Relaxed structures from a DFT study of a free-standing 0.96 nm diameter [110] nanowire of NbAs (I41md); 20 atoms per repeat

They can include metastable forms, forms that only their symmetry keeps from distorting, and reference structures, such as a clean host or a free molecule. Many lattices were held, and may come from another functional.

A wire (10 As and 10 Nb atoms), relaxed in PBEsol:
20
Lattice="4.9062 0 0 0 19.4 0 0 -9.7 16.8009" pbc="T F F"
Nb 2.453 4.85 5.584
As 2.309 2.019 5.694
Nb 4.757 2.366 5.745
Nb 0.15 7.334 5.745
As 2.597 7.681 5.694
As 0 4.85 5.803
Nb 1.361 3.486 7.87
Nb 3.546 6.214 7.87
Nb 3.822 1.489 7.976
Nb 1.084 8.211 7.976
As 3.754 3.817 8.837
As 1.152 5.883 8.837
As 1.284 1.029 8.943
As 3.622 8.671 8.943
Nb 2.484 2.616 10.73
Nb 2.422 7.084 10.729
Nb 0 4.85 10.848
As 0.009 1.998 11.135
As 4.898 7.702 11.135
As 2.453 4.85 11.916

A wire (10 As and 10 Nb atoms), relaxed in r2SCAN:
20
Lattice="4.9062 0 0 0 19.4 0 0 -9.7 16.8009" pbc="T F F"
Nb 2.453 4.85 5.54
As 2.315 1.989 5.635
As 2.592 7.711 5.635
Nb 4.754 2.352 5.69
As 4.906 4.85 5.671
Nb 0.152 7.348 5.69
Nb 3.9 1.438 7.945
Nb 1.374 3.517 7.851
Nb 3.532 6.183 7.852
Nb 1.006 8.262 7.945
As 1.4 1.036 8.923
As 3.776 3.772 8.86
As 1.13 5.928 8.86
As 3.507 8.665 8.923
Nb 2.491 2.592 10.79
Nb 2.415 7.108 10.79
Nb 0 4.85 10.895
As 4.894 2 11.274
As 0.012 7.7 11.274
As 2.453 4.85 11.964
